Relaxed surfaces of TlAg4Se3 (P4/mmm)

Miller indices refer to the conventional cell with roughly a = 4.4 Å, c = 10.2 Å. A slab's termination, or an adsorbate's site, needn't be the most stable one. Unless it was free, the lattice is the bulk crystal's, which may come from another functional.

A (001) slab with N added as an adsorbate (8 Ag, 1 N, 6 Se and 2 Tl atoms), relaxed in r2SCAN with the first 13 atoms held:
17
Lattice="5.9868 0 0 0 5.9868 0 0 0 24.9738" pbc="T T F"
Tl 0 0 6.526
Se 2.993 0 7.779
Se 0 2.993 7.779
Ag 1.497 1.497 9.403
Ag 4.49 1.497 9.403
Ag 1.497 4.49 9.403
Ag 4.49 4.49 9.403
Se 0 0 11.237
Se 2.993 2.993 11.237
Ag 1.497 1.497 13.07
Ag 4.49 1.497 13.07
Ag 1.497 4.49 13.07
Ag 4.49 4.49 13.07
N 5.06 5.06 15.168
Se 4.733 0.924 15.461
Se 0.924 4.733 15.461
Tl 3.579 3.579 16.483

A (001) slab with N added as an adsorbate (8 Ag, 1 N, 6 Se and 2 Tl atoms), relaxed in r2SCAN with the first 13 atoms held:
17
Lattice="5.9868 0 0 0 5.9868 0 0 0 24.9738" pbc="T T F"
Tl 0 0 6.526
Se 2.993 0 7.779
Se 0 2.993 7.779
Ag 1.497 1.497 9.403
Ag 4.49 1.497 9.403
Ag 1.497 4.49 9.403
Ag 4.49 4.49 9.403
Se 0 0 11.237
Se 2.993 2.993 11.237
Ag 1.497 1.497 13.07
Ag 4.49 1.497 13.07
Ag 1.497 4.49 13.07
Ag 4.49 4.49 13.07
Se 2.994 0.017 14.704
Se 0 3.003 14.733
N 3.014 0.282 16.388
Tl 3.052 2.843 16.433

A (001) slab with N added as an adsorbate (8 Ag, 1 N, 6 Se and 2 Tl atoms), relaxed in r2SCAN with the first 13 atoms held:
17
Lattice="5.9868 0 0 0 5.9868 0 0 0 24.9738" pbc="T T F"
Tl 0 0 6.526
Se 2.993 0 7.779
Se 0 2.993 7.779
Ag 1.497 1.497 9.403
Ag 4.49 1.497 9.403
Ag 1.497 4.49 9.403
Ag 4.49 4.49 9.403
Se 0 0 11.237
Se 2.993 2.993 11.237
Ag 1.497 1.497 13.07
Ag 4.49 1.497 13.07
Ag 1.497 4.49 13.07
Ag 4.49 4.49 13.07
N 5.258 5.156 15.086
Se 5.781 0.992 15.18
Se 0.789 4.068 15.457
Tl 3.752 3.431 16.17

A (001) slab (8 Ag, 6 Se and 2 Tl atoms), relaxed in r2SCAN with the first 13 atoms held:
16
Lattice="5.9868 0 0 0 5.9868 0 0 0 24.9738" pbc="T T F"
Tl 0 0 6.526
Se 2.993 0 7.779
Se 0 2.993 7.779
Ag 1.497 1.497 9.403
Ag 4.49 1.497 9.403
Ag 1.497 4.49 9.403
Ag 4.49 4.49 9.403
Se 0 0 11.237
Se 2.993 2.993 11.237
Ag 1.497 1.497 13.07
Ag 4.49 1.497 13.07
Ag 1.497 4.49 13.07
Ag 4.49 4.49 13.07
Se 2.994 0 14.693
Se 0 2.994 14.693
Tl 2.978 2.978 15.929
